Relaxed structures: Fm-3m MgS(100) on P-3m1 CaMg2As2(0001)

6 cells of MgS(100) on 5 of CaMg2As2(0001), with [01-1] along [1-100]; the film is strained by +2.5% and −1.4% in the plane and −0.1% along its normal. The learned potential PET-MAD placed the film on the substrate, for up to three pairs of terminations. DFT then relaxed up to 6 Å on each side of the interface, with the rest of the substrate held and the rest of the film rigid, and the same atoms of each slab alone.

The interface (30 As, 15 Ca, 72 Mg and 42 S atoms), relaxed in r2SCAN+rVV10:
159
Lattice="0 7.5092 0 -10.8386 -3.7546 0 0 0 50.4" pbc="T T F"
Mg -8.674 -2.499 6.614
Mg -6.506 1.256 6.614
Mg -2.171 1.256 6.614
Mg -4.338 5.011 6.614
Mg -0.003 5.011 6.614
As -6.505 -1.248 7.233
As -8.673 2.506 7.233
As -4.337 2.506 7.233
As -0.002 2.506 7.233
As -2.17 6.261 7.233
Ca -10.835 -3.75 9.067
Ca -8.667 0.004 9.067
Ca -4.332 0.004 9.067
Ca -6.5 3.759 9.067
Ca -2.164 3.759 9.067
As -8.671 -2.504 10.815
As -6.503 1.251 10.815
As -2.167 1.251 10.815
As -4.335 5.006 10.815
As 0 5.006 10.815
Mg -6.503 -1.252 11.633
Mg -8.671 2.503 11.633
Mg -4.335 2.503 11.633
Mg 0 2.503 11.633
Mg -2.168 6.258 11.633
Mg -8.671 -2.503 13.535
Mg -6.503 1.251 13.535
Mg -2.168 1.252 13.535
Mg -4.335 5.006 13.535
Mg 0 5.006 13.535
As -6.503 -1.252 14.354
As -8.671 2.503 14.354
As -4.335 2.503 14.354
As 0 2.503 14.354
As -2.168 6.258 14.354
Ca -8.671 0 16.134
Ca -4.335 0 16.134
Ca 0 0 16.134
Ca -6.503 3.755 16.134
Ca -2.168 3.755 16.134
As -8.671 -2.503 17.914
As -6.503 1.251 17.914
As -2.168 1.252 17.914
As -4.335 5.006 17.914
As 0 5.006 17.914
Mg -6.503 -1.252 18.732
Mg -8.671 2.503 18.732
Mg -4.335 2.503 18.732
Mg 0 2.503 18.732
Mg -2.168 6.258 18.732
Mg -8.671 -2.503 20.634
Mg -6.503 1.251 20.634
Mg -2.168 1.252 20.634
Mg -4.335 5.006 20.634
Mg 0 5.006 20.634
As -6.513 -1.252 21.454
As -8.667 2.502 21.463
As -4.326 2.502 21.454
As 0 2.5 21.453
As -2.171 6.256 21.463
Ca -8.692 0.009 23.209
Ca -4.347 -0.002 23.208
Ca 0 0 23.24
Ca -6.492 3.753 23.208
Ca -2.147 3.764 23.208
As -10.838 1.302 25.008
As -6.365 1.259 25.024
As -4.473 5.014 25.021
As -8.749 -2.515 25.085
As -2.093 1.239 25.086
Mg -6.637 -1.189 25.717
Mg -8.54 2.521 25.726
Mg -4.203 2.567 25.718
Mg -0.002 2.607 25.735
Mg -2.297 6.275 25.726
Mg -9.019 -2.781 28.072
Mg -1.833 0.974 28.072
S -7.2 -0.939 28.215
S -3.528 -0.938 28.19
Mg -5.538 0.971 28.157
S -7.325 2.816 28.189
S -3.652 2.817 28.216
Mg -5.316 4.726 28.164
S -0.007 2.836 28.26
S -0.009 6.616 28.297
Mg -9.119 0.956 28.411
Mg -1.737 4.71 28.415
S -9.024 -2.782 30.821
Mg -7.21 -0.952 30.827
Mg -3.6 -0.905 30.788
S -5.44 0.944 30.786
S -1.83 0.973 30.821
Mg -7.254 2.848 30.788
Mg -3.644 2.802 30.828
S -5.414 4.699 30.788
Mg -0.008 6.643 30.813
S -9.04 0.931 30.87
Mg -0.007 2.781 30.864
S -1.815 4.685 30.872
Mg -9.04 -2.804 33.416
S -7.234 -0.927 33.416
S -3.621 -0.927 33.416
Mg -9.04 0.951 33.416
Mg -5.427 0.951 33.416
Mg -1.814 0.951 33.416
S -7.234 2.828 33.416
S -3.621 2.828 33.416
S -0.008 2.828 33.416
Mg -5.427 4.705 33.416
Mg -1.814 4.705 33.416
S -0.008 6.583 33.416
S -9.04 -2.804 36.002
Mg -7.234 -0.927 36.002
Mg -3.621 -0.927 36.002
S -9.04 0.951 36.002
S -5.427 0.951 36.002
S -1.814 0.951 36.002
Mg -7.234 2.828 36.002
Mg -3.621 2.828 36.002
Mg -0.008 2.828 36.002
S -5.427 4.705 36.002
S -1.814 4.705 36.002
Mg -0.008 6.583 36.002
Mg -9.04 -2.804 38.589
S -7.234 -0.927 38.589
S -3.621 -0.927 38.589
Mg -9.04 0.951 38.589
Mg -5.427 0.951 38.589
Mg -1.814 0.951 38.589
S -7.234 2.828 38.589
S -3.621 2.828 38.589
S -0.008 2.828 38.589
Mg -5.427 4.705 38.589
Mg -1.814 4.705 38.589
S -0.008 6.583 38.589
S -9.041 -2.807 41.144
S -9.041 0.947 41.144
S -5.428 0.947 41.144
S -1.815 0.947 41.144
S -5.428 4.702 41.144
S -1.815 4.702 41.144
Mg -7.234 -0.927 41.222
Mg -3.621 -0.927 41.222
Mg -7.234 2.827 41.222
Mg -3.621 2.827 41.222
Mg -0.008 2.827 41.222
Mg -0.008 6.582 41.222
Mg -9.043 -2.804 43.645
Mg -9.043 0.95 43.645
Mg -5.43 0.95 43.645
Mg -1.818 0.95 43.645
Mg -5.43 4.705 43.645
Mg -1.818 4.705 43.645
S -7.235 -0.931 43.826
S -3.622 -0.931 43.826
S -7.235 2.824 43.826
S -3.622 2.824 43.826
S -0.009 2.824 43.826
S -0.009 6.579 43.826

The strained slab of Fm-3m MgS(100) alone (42 Mg and 42 S atoms), relaxed in r2SCAN+rVV10:
84
Lattice="0 7.5092 0 -10.8386 -3.7546 0 0 0 28.8" pbc="T T F"
S -7.236 -0.937 6.562
S -3.623 -0.937 6.562
S -7.236 2.818 6.562
S -3.623 2.818 6.562
S -0.01 2.818 6.562
S -0.01 6.572 6.562
Mg -9.042 -2.814 6.748
Mg -9.042 0.941 6.748
Mg -5.429 0.941 6.748
Mg -1.816 0.941 6.748
Mg -5.429 4.696 6.748
Mg -1.816 4.696 6.748
S -9.042 -2.814 9.245
Mg -7.235 -0.936 9.181
Mg -3.622 -0.936 9.181
S -9.042 0.941 9.245
S -5.429 0.941 9.245
S -1.816 0.941 9.245
Mg -7.235 2.818 9.181
Mg -3.622 2.818 9.181
Mg -0.009 2.818 9.181
S -5.429 4.696 9.245
S -1.816 4.695 9.245
Mg -0.009 6.573 9.181
Mg -9.041 -2.813 11.813
S -7.235 -0.936 11.813
S -3.622 -0.936 11.813
Mg -9.041 0.942 11.813
Mg -5.428 0.942 11.813
Mg -1.815 0.942 11.813
S -7.235 2.819 11.813
S -3.622 2.819 11.813
S -0.009 2.819 11.813
Mg -5.428 4.696 11.813
Mg -1.815 4.696 11.813
S -0.009 6.574 11.813
S -9.041 -2.813 14.4
Mg -7.235 -0.936 14.4
Mg -3.622 -0.936 14.4
S -9.041 0.942 14.4
S -5.428 0.942 14.4
S -1.815 0.942 14.4
Mg -7.235 2.819 14.4
Mg -3.622 2.819 14.4
Mg -0.009 2.819 14.4
S -5.428 4.696 14.4
S -1.815 4.696 14.4
Mg -0.009 6.574 14.4
Mg -9.041 -2.813 16.986
S -7.235 -0.936 16.986
S -3.622 -0.936 16.986
Mg -9.041 0.942 16.986
Mg -5.428 0.942 16.986
Mg -1.815 0.942 16.986
S -7.235 2.819 16.986
S -3.622 2.819 16.986
S -0.009 2.819 16.986
Mg -5.428 4.696 16.986
Mg -1.815 4.696 16.986
S -0.009 6.574 16.986
S -9.042 -2.816 19.542
S -9.042 0.938 19.542
S -5.429 0.938 19.542
S -1.816 0.938 19.542
S -5.429 4.693 19.542
S -1.816 4.693 19.542
Mg -7.235 -0.936 19.62
Mg -3.622 -0.936 19.62
Mg -7.235 2.818 19.62
Mg -3.622 2.818 19.62
Mg -0.009 2.818 19.62
Mg -0.009 6.573 19.62
Mg -9.044 -2.813 22.042
Mg -9.044 0.941 22.042
Mg -5.431 0.941 22.042
Mg -1.819 0.942 22.042
Mg -5.431 4.696 22.042
Mg -1.819 4.696 22.042
S -7.236 -0.939 22.223
S -3.623 -0.939 22.223
S -7.236 2.815 22.223
S -3.623 2.815 22.223
S -0.01 2.815 22.223
S -0.01 6.57 22.223
